Relaxed structures from a DFT study of a neutral Sn atom on Ge's site in H-covered Ge(110)

They can include metastable forms and reference structures, such as a clean host or a free molecule. Learned potentials proposed many of the starting structures, and made any amorphous part.

A slab (Ge107H24Sn), relaxed in r2SCAN+rVV10 with the first 24 atoms held:
132
Lattice="12.0007 0 0 0 11.3144 0 0 0 32.5" pbc="T T F"
H 0 0.889 6
H 4 0.889 6
H 8.001 0.889 6
H 2 3.354 6
H 6 3.354 6
H 10.001 3.354 6
H 0 6.546 6
H 4 6.546 6
H 8.001 6.546 6
H 2 9.011 6
H 6 9.011 6
H 10.001 9.011 6
Ge 0 0 7.257
Ge 4 0 7.257
Ge 8.001 0 7.257
Ge 2 4.243 7.257
Ge 6 4.243 7.257
Ge 10.001 4.243 7.257
Ge 0 5.657 7.257
Ge 4 5.657 7.257
Ge 8.001 5.657 7.257
Ge 2 9.9 7.257
Ge 6 9.9 7.257
Ge 10.001 9.9 7.257
Ge 0 1.416 9.237
Ge 4 1.416 9.237
Ge 8 1.416 9.237
Ge 2 2.828 9.238
Ge 6 2.828 9.238
Ge 10.001 2.827 9.237
Ge 0 7.073 9.237
Ge 4 7.072 9.238
Ge 8 7.073 9.237
Ge 2 8.484 9.237
Ge 6 8.484 9.237
Ge 10.001 8.484 9.237
Ge 0 0 11.229
Ge 4 0 11.23
Ge 8 0 11.229
Ge 2 4.243 11.232
Ge 6 4.243 11.232
Ge 10.001 4.243 11.23
Ge 0 5.657 11.23
Ge 4 5.657 11.232
Ge 8 5.657 11.23
Ge 2 9.9 11.23
Ge 6 9.9 11.229
Ge 10.001 9.9 11.23
Ge 0 1.414 13.227
Ge 4 1.413 13.229
Ge 8 1.414 13.227
Ge 2.001 2.828 13.231
Ge 6 2.828 13.231
Ge 10.001 2.829 13.227
Ge 0.001 7.072 13.228
Ge 4 7.071 13.231
Ge 8 7.072 13.228
Ge 2.001 8.487 13.228
Ge 6 8.487 13.228
Ge 10.001 8.487 13.228
Ge 0.001 0.001 15.227
Ge 4 0.001 15.23
Ge 8 0.001 15.227
Ge 2.001 4.241 15.232
Ge 6 4.241 15.232
Ge 10.001 4.246 15.223
Ge 0.002 5.657 15.226
Ge 4 5.657 15.232
Ge 7.999 5.657 15.226
Ge 2.001 9.9 15.228
Ge 6 9.899 15.227
Ge 10.001 9.901 15.227
Ge 4 1.416 17.23
Ge 8.002 1.418 17.223
Ge 11.999 1.418 17.223
Ge 2.002 2.832 17.236
Ge 5.999 2.832 17.236
Ge 10.001 2.833 17.221
Ge 0.002 7.069 17.225
Ge 4 7.067 17.235
Ge 7.998 7.069 17.225
Ge 2.002 8.485 17.226
Ge 5.998 8.485 17.226
Ge 10.001 8.479 17.221
Ge 4 0.006 19.23
Ge 2 4.245 19.24
Ge 6 4.245 19.24
Ge 10.001 4.241 19.223
Ge 0 5.657 19.225
Ge 4 5.663 19.245
Ge 8.001 5.657 19.225
Ge 1.997 9.907 19.218
Ge 6.004 9.907 19.218
Ge 10.001 9.888 19.218
Ge 8.008 11.31 19.212
Ge 11.993 11.31 19.212
Ge 4 1.417 21.23
Ge 8.008 1.4 21.208
Ge 11.994 1.4 21.208
Ge 1.987 2.816 21.227
Ge 6.014 2.816 21.227
Ge 10.001 2.821 21.213
Ge 0.004 7.07 21.22
Ge 4 7.106 21.225
Ge 7.996 7.07 21.22
Ge 1.994 8.501 21.213
Ge 6.006 8.501 21.213
Ge 10.001 8.479 21.218
Ge 10.001 4.251 23.182
Ge 8.027 5.636 23.189
Ge 11.974 5.636 23.189
Ge 1.996 9.92 23.194
Ge 6.005 9.919 23.194
Ge 10 9.907 23.191
Ge 4 11.298 23.2
Ge 8.007 11.297 23.19
Ge 11.994 11.297 23.19
Ge 1.887 4.165 23.252
Ge 6.114 4.165 23.251
Sn 4 5.65 23.402
H 8.015 0.885 24.439
H 11.986 0.885 24.439
H 10 3.361 24.439
H 8.024 6.525 24.448
H 11.977 6.525 24.448
H 1.994 9.013 24.44
H 6.007 9.013 24.44
H 10 9.011 24.445
H 4 0.879 24.455
H 1.756 3.22 24.46
H 6.243 3.22 24.46
H 4 6.658 24.799

A slab (Ge107H24Sn), relaxed in r2SCAN+rVV10 with the first 24 atoms held:
132
Lattice="12.0007 0 0 0 11.3144 0 0 0 32.5" pbc="T T F"
H 0 0.889 6
H 4 0.889 6
H 8.001 0.889 6
H 2 3.354 6
H 6 3.354 6
H 10.001 3.354 6
H 0 6.546 6
H 4 6.546 6
H 8.001 6.546 6
H 2 9.011 6
H 6 9.011 6
H 10.001 9.011 6
Ge 0 0 7.257
Ge 4 0 7.257
Ge 8.001 0 7.257
Ge 2 4.243 7.257
Ge 6 4.243 7.257
Ge 10.001 4.243 7.257
Ge 0 5.657 7.257
Ge 4 5.657 7.257
Ge 8.001 5.657 7.257
Ge 2 9.9 7.257
Ge 6 9.9 7.257
Ge 10.001 9.9 7.257
Ge 0 1.415 9.237
Ge 4 1.415 9.237
Ge 8 1.416 9.237
Ge 2 2.826 9.236
Ge 6 2.827 9.237
Ge 10.001 2.827 9.237
Ge 0.001 7.073 9.237
Ge 4 7.073 9.236
Ge 8 7.072 9.238
Ge 2.001 8.486 9.239
Ge 6.001 8.484 9.237
Ge 10.001 8.484 9.237
Ge 0 0 11.23
Ge 4.001 0.001 11.231
Ge 8.001 0 11.23
Ge 2.001 4.242 11.23
Ge 6 4.242 11.23
Ge 10.001 4.242 11.231
Ge 0.001 5.656 11.23
Ge 4 5.657 11.228
Ge 8 5.656 11.231
Ge 2.001 9.901 11.233
Ge 6 9.901 11.232
Ge 10 9.899 11.23
Ge 0 1.413 13.228
Ge 4.001 1.414 13.23
Ge 8.001 1.413 13.228
Ge 2 2.828 13.229
Ge 6.001 2.829 13.23
Ge 10.001 2.829 13.229
Ge 0.003 7.071 13.227
Ge 4 7.071 13.225
Ge 7.998 7.071 13.228
Ge 2.001 8.488 13.232
Ge 6 8.488 13.231
Ge 10.001 8.481 13.226
Ge 4 0.001 15.231
Ge 2 4.241 15.229
Ge 6 4.242 15.23
Ge 10 4.25 15.223
Ge 0.002 5.659 15.228
Ge 4 5.659 15.223
Ge 7.998 5.66 15.229
Ge 2.001 9.9 15.235
Ge 6 9.899 15.235
Ge 10.001 9.892 15.224
Ge 8.005 11.309 15.224
Ge 11.996 11.309 15.224
Ge 4 1.412 17.232
Ge 8.014 1.413 17.217
Ge 11.986 1.413 17.217
Ge 1.988 2.815 17.221
Ge 6.012 2.815 17.222
Ge 10 2.845 17.223
Ge 0 7.074 17.228
Ge 4 7.067 17.225
Ge 7.999 7.075 17.229
Ge 2 8.487 17.238
Ge 5.999 8.487 17.239
Ge 10 8.487 17.229
Ge 3.999 0.001 19.234
Ge 8.011 0.011 19.22
Ge 11.989 0.011 19.219
Ge 1.986 4.225 19.216
Ge 6.014 4.225 19.217
Ge 10 4.261 19.225
Ge 4 5.599 19.178
Ge 0.005 5.672 19.233
Ge 7.995 5.671 19.233
Ge 1.987 9.916 19.23
Ge 6.012 9.916 19.231
Ge 10 9.894 19.233
Ge 4 1.417 21.225
Ge 8.01 1.423 21.217
Ge 11.991 1.423 21.216
Ge 1.996 2.825 21.221
Ge 6.004 2.825 21.222
Ge 10 2.848 21.217
Ge 8.013 7.081 21.239
Ge 11.988 7.081 21.239
Ge 10 8.486 21.238
Sn 4 7.043 21.343
Ge 1.909 8.569 21.263
Ge 6.091 8.569 21.263
Ge 3.999 0.009 23.212
Ge 8.03 0.039 23.221
Ge 11.971 0.04 23.221
Ge 1.956 4.177 23.25
Ge 10.001 4.268 23.198
Ge 0.008 5.642 23.208
Ge 7.994 5.642 23.208
Ge 10.001 9.929 23.206
Ge 1.967 9.981 23.24
Ge 6.032 9.981 23.239
Ge 6.046 4.178 23.25
Ge 4 5.473 23.424
H 4 0.929 24.45
H 1.81 3.216 24.446
H 6.192 3.216 24.446
H 10.002 3.361 24.444
H 8.087 0.962 24.452
H 11.915 0.964 24.452
H 0.008 6.531 24.466
H 7.994 6.532 24.467
H 10.001 9.042 24.466
H 1.969 9.062 24.477
H 6.03 9.063 24.477
H 4.001 6.305 24.72

A slab (Ge107H24Sn), relaxed in r2SCAN+rVV10 with the first 24 atoms held:
132
Lattice="12.0007 0 0 0 11.3144 0 0 0 32.5" pbc="T T F"
H 0 0.889 6
H 4 0.889 6
H 8.001 0.889 6
H 2 3.354 6
H 6 3.354 6
H 10.001 3.354 6
H 0 6.546 6
H 4 6.546 6
H 8.001 6.546 6
H 2 9.011 6
H 6 9.011 6
H 10.001 9.011 6
Ge 0 0 7.257
Ge 4 0 7.257
Ge 8.001 0 7.257
Ge 2 4.243 7.257
Ge 6 4.243 7.257
Ge 10.001 4.243 7.257
Ge 0 5.657 7.257
Ge 4 5.657 7.257
Ge 8.001 5.657 7.257
Ge 2 9.9 7.257
Ge 6 9.9 7.257
Ge 10.001 9.9 7.257
Ge 0 1.414 9.238
Ge 4 1.414 9.238
Ge 8.001 1.415 9.237
Ge 2 2.825 9.237
Ge 6 2.826 9.238
Ge 10.001 2.827 9.237
Ge 0.002 7.074 9.237
Ge 4 7.074 9.232
Ge 8 7.073 9.237
Ge 2.001 8.486 9.238
Ge 6.001 8.486 9.237
Ge 10.001 8.485 9.238
Ge -0.001 0 11.232
Ge 4.001 0 11.234
Ge 8.001 0.001 11.232
Ge 2.001 4.241 11.23
Ge 6 4.241 11.231
Ge 10.001 4.248 11.228
Ge 0.003 5.657 11.229
Ge 4 5.656 11.219
Ge 7.998 5.657 11.229
Ge 2 9.9 11.234
Ge 6.001 9.9 11.233
Ge 10.001 9.898 11.233
Ge 4.001 1.415 13.233
Ge 8.006 1.42 13.227
Ge 11.995 1.42 13.227
Ge 2 2.83 13.233
Ge 6.001 2.83 13.234
Ge 10.001 2.838 13.226
Ge 0.002 7.065 13.23
Ge 4 7.067 13.213
Ge 7.998 7.066 13.23
Ge 2 8.485 13.233
Ge 6.001 8.485 13.232
Ge 10.001 8.475 13.225
Ge 4 0.002 15.233
Ge 1.998 4.24 15.237
Ge 6.002 4.241 15.238
Ge 10 4.238 15.236
Ge 4 5.658 15.209
Ge 8.001 5.655 15.234
Ge 11.999 5.655 15.233
Ge 1.987 9.917 15.223
Ge 6.013 9.916 15.222
Ge 10.001 9.881 15.224
Ge 8.018 11.313 15.217
Ge 11.983 11.313 15.217
Ge 4 7.144 17.144
Ge 4 1.409 17.239
Ge 8.013 1.389 17.228
Ge 11.987 1.389 17.228
Ge 1.981 2.8 17.223
Ge 6.019 2.8 17.224
Ge 10 2.825 17.239
Ge 0.003 7.066 17.235
Ge 7.996 7.066 17.236
Ge 1.984 8.512 17.221
Ge 6.015 8.512 17.221
Ge 10 8.479 17.237
Ge 1.902 4.16 19.243
Ge 6.098 4.16 19.244
Ge 10 4.244 19.239
Ge 8.016 5.655 19.241
Ge 11.985 5.655 19.241
Ge 2.003 9.892 19.248
Ge 5.997 9.893 19.249
Ge 10 9.887 19.241
Ge 4 11.312 19.241
Ge 8.002 11.305 19.244
Ge 11.999 11.305 19.244
Sn 4 5.666 19.269
Ge 4 1.411 21.236
Ge 10 2.826 21.234
Ge 0.005 7.066 21.244
Ge 7.995 7.066 21.244
Ge 10 8.474 21.24
Ge 8.019 1.389 21.256
Ge 11.982 1.388 21.256
Ge 1.977 2.795 21.255
Ge 6.023 2.795 21.256
Ge 1.983 8.517 21.279
Ge 6.017 8.518 21.279
Ge 4 7.15 21.394
Ge 4 0.001 23.223
Ge 1.996 4.245 23.217
Ge 6.005 4.245 23.217
Ge 10.001 4.252 23.21
Ge 0 5.634 23.215
Ge 8.001 5.635 23.215
Ge 10.001 9.881 23.231
Ge 1.983 9.951 23.246
Ge 6.017 9.951 23.246
Ge 8.031 11.301 23.245
Ge 11.969 11.302 23.246
Ge 4 5.628 23.293
H 4 0.919 24.461
H 8.069 0.905 24.482
H 11.932 0.906 24.482
H 1.979 3.343 24.467
H 6.023 3.343 24.467
H 10.001 3.354 24.463
H 0.001 6.531 24.468
H 8.002 6.532 24.468
H 1.998 9.038 24.488
H 6.001 9.039 24.488
H 10 8.969 24.473
H 4.001 6.422 24.613

A slab (Ge107H24Sn), relaxed in r2SCAN+rVV10 with the first 24 atoms held:
132
Lattice="12.0007 0 0 0 11.3144 0 0 0 32.5" pbc="T T F"
H 0 0.889 6
H 4 0.889 6
H 8.001 0.889 6
H 2 3.354 6
H 6 3.354 6
H 10.001 3.354 6
H 0 6.546 6
H 4 6.546 6
H 8.001 6.546 6
H 2 9.011 6
H 6 9.011 6
H 10.001 9.011 6
Ge 0 0 7.257
Ge 4 0 7.257
Ge 8.001 0 7.257
Ge 2 4.243 7.257
Ge 6 4.243 7.257
Ge 10.001 4.243 7.257
Ge 0 5.657 7.257
Ge 4 5.657 7.257
Ge 8.001 5.657 7.257
Ge 2 9.9 7.257
Ge 6 9.9 7.257
Ge 10.001 9.9 7.257
Ge -0.001 1.414 9.239
Ge 4 1.415 9.24
Ge 8.001 1.415 9.238
Ge 1.999 2.827 9.238
Ge 6.001 2.828 9.239
Ge 10.001 2.829 9.239
Ge 0.003 7.073 9.236
Ge 4 7.075 9.228
Ge 7.998 7.073 9.237
Ge 2 8.487 9.239
Ge 6 8.486 9.238
Ge 10.001 8.48 9.235
Ge 4.001 -0.001 11.235
Ge 2 4.243 11.233
Ge 6.001 4.243 11.233
Ge 10.001 4.253 11.228
Ge 0.002 5.662 11.232
Ge 4 5.659 11.213
Ge 7.999 5.662 11.232
Ge 2 9.899 11.236
Ge 6.001 9.899 11.236
Ge 10.001 9.89 11.228
Ge 8.007 11.309 11.229
Ge 11.995 11.308 11.229
Ge 4 1.412 13.235
Ge 8.019 1.416 13.219
Ge 11.983 1.416 13.219
Ge 1.987 2.812 13.222
Ge 6.014 2.812 13.223
Ge 10.001 2.849 13.227
Ge -0.001 7.072 13.235
Ge 4 7.069 13.205
Ge 8.002 7.072 13.235
Ge 1.998 8.487 13.239
Ge 6.002 8.487 13.238
Ge 10.001 8.49 13.237
Ge 4 5.583 15.137
Ge 4 0.005 15.241
Ge 8.015 0.024 15.228
Ge 11.987 0.024 15.228
Ge 1.983 4.216 15.22
Ge 6.017 4.217 15.221
Ge 10 4.249 15.241
Ge 0.003 5.663 15.238
Ge 7.998 5.663 15.239
Ge 1.98 9.929 15.224
Ge 6.021 9.929 15.223
Ge 10.001 9.902 15.241
Ge 4 1.416 17.244
Ge 8.002 1.419 17.248
Ge 11.999 1.419 17.248
Ge 2.001 2.832 17.247
Ge 5.998 2.833 17.247
Ge 10 2.838 17.247
Ge 8.017 7.076 17.244
Ge 11.983 7.075 17.244
Ge 10 8.488 17.244
Ge 1.9 8.57 17.245
Ge 6.099 8.571 17.245
Sn 4 7.069 17.254
Ge 4 0.008 19.247
Ge 0.003 5.662 19.248
Ge 7.997 5.662 19.248
Ge 10 9.903 19.247
Ge 8.014 0.025 19.267
Ge 11.986 0.025 19.267
Ge 1.984 4.215 19.274
Ge 6.016 4.215 19.274
Ge 10 4.248 19.251
Ge 1.981 9.929 19.266
Ge 6.019 9.93 19.266
Ge 4 5.584 19.371
Ge 0 7.074 21.244
Ge 8 7.074 21.244
Ge 1.999 8.487 21.245
Ge 6.001 8.487 21.246
Ge 10 8.486 21.242
Ge 4 1.414 21.25
Ge 8.021 1.416 21.275
Ge 11.98 1.416 21.275
Ge 1.985 2.811 21.269
Ge 6.015 2.811 21.269
Ge 10 2.852 21.266
Ge 4 7.069 21.304
Ge 1.997 4.257 23.233
Ge 6.004 4.258 23.233
Ge 10.001 4.283 23.235
Ge 0.006 5.656 23.225
Ge 7.995 5.656 23.225
Ge 1.998 9.913 23.221
Ge 6.002 9.913 23.221
Ge 10.001 9.892 23.231
Ge 4 11.295 23.22
Ge 8.01 11.285 23.235
Ge 11.991 11.286 23.236
Ge 4 5.641 23.276
H 4 0.879 24.472
H 8.011 0.862 24.493
H 11.99 0.863 24.493
H 1.976 3.363 24.488
H 6.025 3.363 24.488
H 10.001 3.382 24.485
H 0.016 6.562 24.471
H 7.985 6.562 24.471
H 2.003 9.011 24.471
H 5.997 9.012 24.471
H 10.001 8.981 24.474
H 4 6.493 24.56

A slab (Ge107H24Sn), relaxed in r2SCAN+rVV10 with the first 24 atoms held:
132
Lattice="12.0007 0 0 0 11.3144 0 0 0 32.5" pbc="T T F"
H 0 0.889 6
H 4 0.889 6
H 8.001 0.889 6
H 2 3.354 6
H 6 3.354 6
H 10.001 3.354 6
H 0 6.546 6
H 4 6.546 6
H 8.001 6.546 6
H 2 9.011 6
H 6 9.011 6
H 10.001 9.011 6
Ge 0 0 7.257
Ge 4 0 7.257
Ge 8.001 0 7.257
Ge 2 4.243 7.257
Ge 6 4.243 7.257
Ge 10.001 4.243 7.257
Ge 0 5.657 7.257
Ge 4 5.657 7.257
Ge 8.001 5.657 7.257
Ge 2 9.9 7.257
Ge 6 9.9 7.257
Ge 10.001 9.9 7.257
Ge 4 1.414 9.24
Ge 8.015 1.419 9.231
Ge 11.986 1.418 9.231
Ge 1.988 2.813 9.23
Ge 6.012 2.813 9.23
Ge 10.001 2.842 9.24
Ge -0.001 7.073 9.241
Ge 4 7.075 9.223
Ge 8.002 7.073 9.241
Ge 1.997 8.488 9.244
Ge 6.004 8.487 9.244
Ge 10.001 8.489 9.243
Ge 4 5.586 11.146
Ge 4.001 0.005 11.241
Ge 8.015 0.022 11.231
Ge 11.987 0.022 11.231
Ge 1.985 4.219 11.222
Ge 6.016 4.219 11.222
Ge 10.001 4.251 11.243
Ge 0.003 5.664 11.24
Ge 7.998 5.664 11.24
Ge 1.98 9.929 11.225
Ge 6.021 9.929 11.225
Ge 10.001 9.901 11.243
Ge 4 1.415 13.244
Ge 8.003 1.42 13.247
Ge 11.998 1.42 13.247
Ge 2.001 2.832 13.246
Ge 5.999 2.832 13.246
Ge 10.001 2.839 13.247
Ge 8.018 7.076 13.247
Ge 11.983 7.076 13.246
Ge 10.001 8.488 13.247
Ge 1.9 8.571 13.247
Ge 6.1 8.571 13.247
Sn 4 7.072 13.257
Ge 4 0.006 15.249
Ge 8.015 0.025 15.267
Ge 11.986 0.025 15.267
Ge 1.983 4.215 15.273
Ge 6.017 4.216 15.273
Ge 10 4.249 15.252
Ge 0.003 5.663 15.253
Ge 7.997 5.663 15.253
Ge 1.979 9.931 15.268
Ge 6.021 9.931 15.268
Ge 10 9.903 15.252
Ge 4 5.581 15.368
Ge 4 1.412 17.256
Ge 8.018 1.416 17.277
Ge 11.982 1.416 17.277
Ge 1.986 2.812 17.272
Ge 6.013 2.813 17.272
Ge 10 2.849 17.267
Ge 4 7.069 17.298
Ge 8.001 7.073 17.256
Ge 11.999 7.073 17.256
Ge 1.998 8.488 17.253
Ge 6.001 8.488 17.254
Ge 10 8.49 17.255
Ge 2 4.244 19.261
Ge 6 4.244 19.261
Ge 10 4.255 19.265
Ge 0.002 5.665 19.26
Ge 4 5.663 19.294
Ge 7.997 5.665 19.26
Ge 2 9.896 19.258
Ge 6 9.897 19.258
Ge 10 9.888 19.266
Ge 4 11.313 19.255
Ge 8.006 11.307 19.266
Ge 11.995 11.307 19.266
Ge 4 1.415 21.25
Ge 8.002 1.414 21.257
Ge 11.999 1.414 21.257
Ge 1.999 2.828 21.255
Ge 6.001 2.828 21.255
Ge 10 2.831 21.254
Ge 0.003 7.072 21.26
Ge 4 7.072 21.287
Ge 7.997 7.072 21.26
Ge 2.001 8.488 21.261
Ge 5.999 8.488 21.261
Ge 10.001 8.479 21.262
Ge 2 4.251 23.233
Ge 6.002 4.252 23.234
Ge 10.001 4.257 23.229
Ge 0.002 5.638 23.231
Ge 8 5.639 23.231
Ge 1.999 9.922 23.23
Ge 6.001 9.922 23.23
Ge 10.001 9.915 23.231
Ge 4 11.305 23.226
Ge 8.003 11.302 23.232
Ge 11.998 11.303 23.232
Ge 4.001 5.636 23.254
H 4 0.891 24.477
H 8.006 0.883 24.486
H 11.995 0.884 24.486
H 1.993 3.351 24.484
H 6.009 3.352 24.484
H 10.001 3.36 24.482
H 0.002 6.535 24.484
H 4.001 6.514 24.52
H 8 6.535 24.484
H 2.002 9.025 24.484
H 5.998 9.026 24.484
H 10.001 9.021 24.487
